Relaxed crystal structures

FeRh2O4 (I41/amd), relaxed in r2SCAN+U:
{"group": "I4_1/amd", "origin": 2, "cell": {"a": 6.019, "c": 8.703}, "sites": [["Fe", "4a", 0, 0.75, 0.125], ["Rh", "8d", 0, 0, 0.5], ["O", "16h", 0, 0.481, 0.2644]]}

FeRhO3 (C2/m), relaxed in r2SCAN+U:
{"group": "C2/m", "cell": {"a": 12.447, "b": 3.126, "c": 5.943, "beta": 103.08}, "sites": [["Fe", "4i", 0.0892, 0, 0.805], ["Rh", "4i", 0.3398, 0, 0.6709], ["O", "4i", 0.1649, 0, 0.1162], ["O", "4i", 0.1722, 0, 0.5635], ["O", "4i", 0.4934, 0, 0.2478]]}

FeRh2O4 (I41/amd), relaxed in r2SCAN+U:
{"group": "I4_1/amd", "origin": 2, "cell": {"a": 6.092, "c": 8.499}, "sites": [["Fe", "4a", 0, 0.75, 0.125], ["Rh", "8d", 0, 0, 0.5], ["O", "16h", 0, 0.4757, 0.2592]]}

FeMoO4 (P2/c), relaxed in r2SCAN+U:
{"group": "P2/c", "cell": {"a": 4.637, "b": 5.523, "c": 5.055, "beta": 89.28}, "sites": [["Fe", "2f", 0.5, 0.6666, 0.25], ["Mo", "2e", 0, 0.1715, 0.25], ["O", "4g", 0.2204, 0.1213, 0.5812], ["O", "4g", 0.2716, 0.3699, 0.0896]]}

Fe2PtO5 (C2/c), relaxed in r2SCAN+U:
{"group": "C2/c", "cell": {"a": 10.212, "b": 5.149, "c": 6.995, "beta": 111.05}, "sites": [["Pt", "4a", 0, 0, 0], ["Fe", "8f", 0.1372, 0.4887, 0.2305], ["O", "8f", 0.0826, 0.3409, 0.4538], ["O", "8f", 0.1876, 0.1572, 0.1513], ["O", "4e", 0, 0.8025, 0.25]]}

Fe2Pt2O7 (C2/c), relaxed in r2SCAN+U:
{"group": "C2/c", "cell": {"a": 12.243, "b": 5.141, "c": 7.362, "beta": 83.14}, "sites": [["Fe", "8f", 0.0919, 0.4968, 0.1063], ["Pt", "8f", 0.1429, 0.0054, 0.2903], ["O", "4e", 0, 0.8093, 0.25], ["O", "8f", 0.0695, 0.3482, 0.3739], ["O", "8f", 0.1443, 0.8428, 0.54], ["O", "8f", 0.2145, 0.3181, 0.6778]]}

Fe2Pt2O7 (P-1), relaxed in r2SCAN+U:
{"group": "P-1", "cell": {"a": 5.653, "b": 6.964, "c": 7.015, "alpha": 64.05, "beta": 107.49, "gamma": 102.46}, "sites": [["Fe", "2i", 0.8038, 0.6105, 0.246], ["Fe", "2i", 0.8028, 0.5934, 0.7515], ["Pt", "2i", 0.2763, 0.8641, 0.4154], ["Pt", "2i", 0.2744, 0.8598, 0.9169], ["O", "2i", 0.3825, 0.9968, 0.1321], ["O", "2i", 0.8346, 0.2781, 0.3015], ["O", "2i", 0.2058, 0.5582, 0.4368], ["O", "2i", 0.6349, 0.845, 0.574], ["O", "2i", 0.0898, 0.1208, 0.7254], ["O", "2i", 0.5426, 0.3957, 0.8767], ["O", "2i", 0.9673, 0.6753, 0.0067]]}

Fe2Pt2O7 (P21/c), relaxed in r2SCAN+U:
{"group": "P2_1/c", "cell": {"a": 12.982, "b": 5.183, "c": 7.02, "beta": 87.33}, "sites": [["Fe", "4e", 0.0825, 0.2636, 0.2043], ["Fe", "4e", 0.2799, 0.2382, 0.5009], ["Pt", "4e", 0.1843, 0.7496, 0.3507], ["Pt", "4e", 0.4591, 0.7531, 0.9151], ["O", "4e", 0.0456, 0.5936, 0.3118], ["O", "4e", 0.1237, 0.0901, 0.4472], ["O", "4e", 0.1827, 0.5541, 0.6011], ["O", "4e", 0.2406, 0.0921, 0.7566], ["O", "4e", 0.3214, 0.5838, 0.8847], ["O", "4e", 0.4064, 0.0822, 0.03], ["O", "4e", 0.4576, 0.5627, 0.1637]]}

Fe2Pt2O7 (P-1), relaxed in r2SCAN+U:
{"group": "P-1", "cell": {"a": 5.564, "b": 6.862, "c": 7.194, "alpha": 65.48, "beta": 106.64, "gamma": 100.3}, "sites": [["Fe", "2i", 0.7959, 0.6121, 0.2735], ["Fe", "2i", 0.2815, 0.8767, 0.4103], ["Pt", "2i", 0.8287, 0.5832, 0.769], ["Pt", "2i", 0.2804, 0.8622, 0.9196], ["O", "2i", 0.3944, 0.9847, 0.1402], ["O", "2i", 0.838, 0.2765, 0.2994], ["O", "2i", 0.2222, 0.555, 0.4377], ["O", "2i", 0.6336, 0.8388, 0.5808], ["O", "2i", 0.0792, 0.114, 0.7308], ["O", "2i", 0.5395, 0.3992, 0.8792], ["O", "2i", 0.9679, 0.6784, 0.0178]]}
